Relaxed surfaces of Ca2Pt3O8 (R-3m)

Miller indices refer to the conventional cell with roughly a = 6.2 Å, c = 15.4 Å. A slab's termination, or an adsorbate's site, needn't be the most stable one. Unless it was free, the lattice is the bulk crystal's, which may come from another functional.

A (0001) slab (6 Ca, 24 O and 9 Pt atoms), relaxed in r2SCAN:
39
Lattice="6.2231 0 0 -3.1116 5.3894 0 0 0 29.7282" pbc="T T F"
Ca 0 0 7.964
O 1.729 0.998 8.673
O 4.494 0.998 8.673
O 3.112 3.393 8.673
O 0 3.593 8.77
Pt 3.112 0.007 9.734
Pt 1.562 2.691 9.734
Pt 4.661 2.691 9.734
O 3.112 1.796 10.699
O 0 1.971 10.82
O -1.404 4.404 10.82
O 1.404 4.404 10.82
Ca 0 0 11.995
Ca 0 3.593 12.611
O 0 1.61 13.774
O -1.717 4.584 13.774
O 1.717 4.584 13.774
O 3.112 1.796 13.91
Pt 1.556 0.898 14.864
Pt 4.667 0.898 14.864
Pt 3.112 3.593 14.864
O 0 0 15.818
O 3.112 0.187 15.955
O 1.717 2.601 15.955
O 4.506 2.601 15.955
Ca 0 3.593 17.117
Ca 3.112 1.796 17.733
O -1.404 2.782 18.908
O 1.404 2.782 18.908
O 0 5.214 18.908
O 0 0 19.03
Pt 0 1.789 19.994
Pt -1.562 4.495 19.994
Pt 1.562 4.495 19.994
O 0 3.593 20.958
O 1.383 0.798 21.055
O 4.84 0.798 21.055
O 3.112 3.793 21.055
Ca 3.112 1.796 21.764
